Crystal record: Na3WO3F3 (R3)

This crystal was derived from K3WO3F3 (R3; itself a constructed crystal) by replacing K by Cs, then replacing Cs by Na.

How was it computed?
PBEsol: plane-wave DFT (our DFT code), gave the structure
HSE06: hybrid DFT (our DFT code), relaxed for itself
PET-OMat-S+D3(BJ): machine-learned potential, relaxed for itself

Computing times, on virtual CPUs of a shared AMD EPYC server
Method | k-points | One run
PBEsol (our DFT code) | 6×6×6 | 39 s on 1 CPU
r2SCAN (our DFT code) | 6×6×6 | 29 s on 1 CPU
HSE06 (our DFT code) | 3×3×3 | 46 s on 1 CPU
Hartree-Fock (our DFT code) | 3×3×3 | 76 s on 1 CPU
PET-OMat-S+D3(BJ) | n/a | under 1 s on 1 CPU
One run is the wall time to compute the 10-atom cell from scratch, at fixed geometry with those k-points, plus any analysis of its bands, orbitals and charges, which differs between methods. Semilocal runs correct the energies, forces and stresses of HSE06 (our DFT code) and Hartree-Fock (our DFT code) for a coarse k-mesh, and a single run's time leaves them out.

Spin-orbit coupling is left out of the properties listed below, though the crystal holds W. The HSE06 k-mesh is coarse, which can put its gap about 0.05 eV off.

Where are the atoms?
The crystal is trigonal (R3). Its primitive cell in extended XYZ format, in Å:
10
Lattice="2.8082 1.6213 4.8939 -2.8082 1.6213 4.8939 0 -3.2426 4.8939" pbc="T T T"
O 2.201 0.138 8.001
O -0.981 -1.976 8.001
O -1.221 1.837 8.001
F 0.848 -1.215 5.354
F -1.476 -0.127 5.354
F 0.628 1.342 5.354
Na 0 0 14.496
Na 0 0 11.361
Na 0 0 7.211
W 0 0 3.874

What is known of its stability?
At 0 K, PBEsol finds no imaginary vibration at the zone centre.

What does the calculation predict?
Property | PBEsol | HSE06 | PET-OMat-S+D3(BJ)
Band gap (eV) | 4.55 | 6.27 | n/a
Formation energy (eV/atom) | −2.522 | −2.562 | n/a
Volume per atom (Å³) | 13.37 | 13.49 | 13.54
Mean static permittivity | 6.5 | n/a | n/a
Bulk modulus (GPa) | 47 | 47 | 51
Harmonic-mean electron mass (m_e) | 2.402 | 2.303 | n/a

In PBEsol the gap is indirect; the valence edge is mainly O p. Hartree-Fock typically makes a semiconductor's gap 5.9 eV too wide. Hartree-Fock in our DFT code disagrees on the band gap, giving 14.98 eV. TM in the program VASP has no result, as its relaxation didn't settle in 14 steps.